Relaxed structures: SrRu2SiP

Films of SrRu2SiP with (100) faces were cut to different thicknesses. Each has the bulk's composition, and bare surfaces. The in-plane lattice was held at the bulk's, and all atoms relaxed.

SrRu2SiP (I4mm), relaxed in r2SCAN+D3(BJ)-ATM:
{"group": "I4mm", "cell": {"a": 4.132, "c": 10.361}, "sites": [["P", "2a", 0, 0, 0.3579], ["Ru", "4b", 0, 0.5, 0.256], ["Si", "2a", 0, 0, 0.6476], ["Sr", "2a", 0, 0, 0.0016]]}

The (100) surface of SrRu2SiP (I4mm), 4.1 Å film, relaxed in r2SCAN:
10
Lattice="4.1406 0 0 0 10.5092 0 0 0 15.0601" pbc="T T F"
Si 2.07 8.941 6.426
Sr 2.07 5.174 6.5
Ru 0 7.946 6.529
P 2.07 1.558 6.602
Ru 0 2.453 6.669
Ru 2.07 7.708 8.391
Ru 2.07 2.691 8.531
P 0 6.813 8.458
Si 0 3.686 8.634
Sr 0 10.428 8.56

The (100) surface of SrRu2SiP (I4mm), 4.1 Å film, relaxed in PBEsol:
10
Lattice="4.12 0 0 0 10.1889 0 0 0 15.0601" pbc="T T F"
Sr 2.06 5.004 6.345
Si 2.06 8.861 6.54
Ru 0 7.776 6.559
P 2.06 1.338 6.703
Ru 0 2.298 6.7
P 0 6.432 8.357
Ru 2.06 7.392 8.36
Ru 2.06 2.681 8.502
Si 0 3.767 8.52
Sr 0 10.099 8.715

The (100) surface of SrRu2SiP (I4mm), 4.1 Å film, relaxed in r2SCAN+D3(BJ)-ATM:
10
Lattice="4.132 0 0 0 10.3619 0 0 0 15.0601" pbc="T T F"
Sr 2.066 5.097 6.414
Ru 0 7.864 6.537
Si 2.066 8.888 6.473
P 2.066 1.471 6.639
Ru 0 2.386 6.675
P 0 6.652 8.422
Ru 2.066 7.567 8.385
Ru 2.066 2.683 8.523
Si 0 3.707 8.587
Sr 0 10.278 8.646

The (100) surface of SrRu2SiP (I4mm), 6.2 Å film, relaxed in r2SCAN:
15
Lattice="4.1406 0 0 0 10.5092 0 0 0 17.1202" pbc="T T F"
Sr 2.07 5.212 6.178
P 2.07 1.764 6.544
Si 2.07 8.72 6.52
Ru 0 2.647 6.64
Ru 0 7.723 6.643
Ru 2.07 2.801 8.56
Si 0 4.011 8.56
P 0 6.451 8.56
Ru 2.07 7.581 8.56
Sr 0 10.492 8.56
Ru 0 2.647 10.48
Ru 0 7.723 10.477
P 2.07 1.764 10.576
Si 2.07 8.72 10.6
Sr 2.07 5.212 10.942

The (100) surface of SrRu2SiP (I4mm), 6.2 Å film, relaxed in PBEsol:
15
Lattice="4.12 0 0 0 10.1889 0 0 0 17.1202" pbc="T T F"
Sr 2.06 5.053 6.223
Si 2.06 8.607 6.528
P 2.06 1.549 6.559
Ru 0 2.517 6.63
Ru 0 7.54 6.632
Ru 2.06 2.632 8.56
Si 0 3.859 8.56
P 0 6.304 8.56
Ru 2.06 7.426 8.56
Sr 0 10.17 8.56
Ru 0 2.517 10.491
Ru 0 7.54 10.488
P 2.06 1.549 10.561
Si 2.06 8.607 10.592
Sr 2.06 5.053 10.898

The (100) surface of SrRu2SiP (I4mm), 6.2 Å film, relaxed in r2SCAN+D3(BJ)-ATM:
15
Lattice="4.132 0 0 0 10.3619 0 0 0 17.1202" pbc="T T F"
Sr 2.066 5.136 6.175
P 2.066 1.685 6.547
Si 2.066 8.649 6.52
Ru 0 2.593 6.634
Ru 0 7.635 6.635
Ru 2.066 2.734 8.56
Si 0 3.945 8.56
P 0 6.377 8.56
Ru 2.066 7.504 8.56
Sr 0 10.344 8.56
Ru 0 2.593 10.487
Ru 0 7.635 10.485
P 2.066 1.685 10.574
Si 2.066 8.649 10.6
Sr 2.066 5.136 10.945

The (100) surface of SrRu2SiP (I4mm), 8.2 Å film, relaxed in r2SCAN:
20
Lattice="4.1406 0 0 0 10.5092 0 0 0 19.1802" pbc="T T F"
Sr 2.07 5.201 6.284
Si 2.07 8.61 6.435
P 2.07 1.847 6.515
Ru 0 2.743 6.64
Ru 0 7.656 6.656
Sr 0 10.503 8.245
Ru 2.07 2.687 8.618
Ru 2.07 7.694 8.599
Si 0 3.875 8.701
P 0 6.58 8.672
P 2.07 1.326 10.508
Si 2.07 9.13 10.479
Ru 0 2.439 10.581
Ru 0 7.942 10.562
Sr 2.07 5.248 10.935
Ru 2.07 2.402 12.525
Ru 2.07 7.998 12.54
Si 0 3.355 12.745
P 0 7.102 12.666
Sr 0 10.456 12.896

The (100) surface of SrRu2SiP (I4mm), 8.2 Å film, relaxed in PBEsol:
20
Lattice="4.12 0 0 0 10.1889 0 0 0 19.1802" pbc="T T F"
Sr 2.06 5.042 6.254
Si 2.06 8.45 6.45
P 2.06 1.695 6.521
Ru 0 2.617 6.64
Ru 0 7.452 6.661
Sr 0 10.175 8.303
Ru 2.06 2.587 8.609
Ru 2.06 7.474 8.601
Si 0 3.793 8.676
P 0 6.363 8.663
P 2.06 1.269 10.517
Si 2.06 8.888 10.504
Ru 0 2.379 10.58
Ru 0 7.682 10.571
Sr 2.06 5.081 10.878
Ru 2.06 2.357 12.519
Ru 2.06 7.712 12.54
Si 0 3.355 12.73
P 0 6.789 12.659
Sr 0 10.137 12.927

The (100) surface of SrRu2SiP (I4mm), 8.2 Å film, relaxed in r2SCAN+D3(BJ)-ATM:
20
Lattice="4.132 0 0 0 10.3619 0 0 0 19.1802" pbc="T T F"
Sr 2.066 5.126 6.257
Si 2.066 8.526 6.439
P 2.066 1.785 6.518
Ru 0 2.691 6.639
Ru 0 7.56 6.655
Sr 0 10.353 8.266
Ru 2.066 2.645 8.616
Ru 2.066 7.592 8.598
Si 0 3.836 8.693
P 0 6.477 8.668
P 2.066 1.296 10.512
Si 2.066 9.017 10.488
Ru 0 2.411 10.583
Ru 0 7.826 10.565
Sr 2.066 5.172 10.914
Ru 2.066 2.38 12.525
Ru 2.066 7.872 12.541
Si 0 3.345 12.741
P 0 6.966 12.662
Sr 0 10.307 12.924
